Crystal record: SrTlO6Cl (P312)

This crystal was modelled from BaTlO6I (P312; itself a constructed crystal) by replacing Ba by Sr, then replacing I by Cl.

How was it computed?
The geometry is from HSE06 (VASP, 520 eV cutoff) under symmetry constraints. Single-point runs followed with MN15-L (VASP). Values from r2SCAN (VASP) and the machine-learned potential MACE-MPA-0 follow a separate relaxation.

Computing times, on virtual CPUs of a shared Intel Xeon server
Method | k-points | One run
HSE06 (VASP) | 3×3×3 | not given
r2SCAN (VASP) | 5×5×5 | not given
MN15-L (VASP) | 5×5×5 | not given
MS2 (GPAW) | 5×5×5 | 6.5 min on 2 CPUs
DD-r2SCANH (VASP) | 3×3×3 | not given
MACE-MPA-0 | n/a | under 1 s on 1 CPU
One run is the wall time to compute the 9-atom cell from scratch, at fixed geometry with those k-points, plus any analysis of its bands, orbitals and charges, which differs between methods. One run of DD-r2SCANH (VASP) leaves out the run for its permittivity. Semilocal runs correct the energies, forces and stresses of HSE06 (VASP) for a coarse k-mesh, and a single run's time leaves them out.

Spin-orbit coupling is left out of the properties listed below, though the crystal holds Tl. MN15-L is a nonseparable meta-GGA of the Minnesota family, fitted mostly to molecules. MN15-L typically makes a semiconductor's gap 0.5 eV too narrow. The HSE06 k-mesh is coarse, which can put its gap about 0.05 eV off.

Where are the atoms?
data_SrTlO6Cl
_symmetry_space_group_name_H-M 'P312'
_symmetry_Int_Tables_number 149
_cell_length_a 5.271
_cell_length_b 5.271
_cell_length_c 5.101
_cell_angle_alpha 90
_cell_angle_beta 90
_cell_angle_gamma 120
loop_
_atom_site_label
_atom_site_fract_x
_atom_site_fract_y
_atom_site_fract_z
O1 0.4104 0.3314 0.1924
Cl1 0.6667 0.3333 0
Sr1 0.3333 0.6667 0.5
Tl1 0 0 0

Sr has 6 O at 2.54 Å; Tl has 6 O at 2.22 Å; Cl has 6 O at 1.67 Å.

What does the calculation predict?
Property | HSE06 | r2SCAN | MACE-MPA-0 | MN15-L
Band gap (eV) | 2.70 | 1.28 | n/a | 1.77
Formation energy (eV/atom) | −0.408 | −0.544 | −0.576 | n/a
Volume per atom (Å³) | 13.64 | 13.80 | 14.98 | n/a
Bulk modulus (GPa) | 92 | 89 | n/a | n/a
Harmonic-mean electron mass (m_e) | n/a | 0.459 | n/a | 0.387
Shear modulus (GPa) | 36 | 34 | n/a | n/a

The hybrid DD-r2SCANH in the program VASP disagrees on the band gap, giving 3.58 eV.

What is known of its stability?
At 0 K, PBEsol in the program VASP finds it unstable, with imaginary vibration at the zone centre (down to 40i cm⁻¹).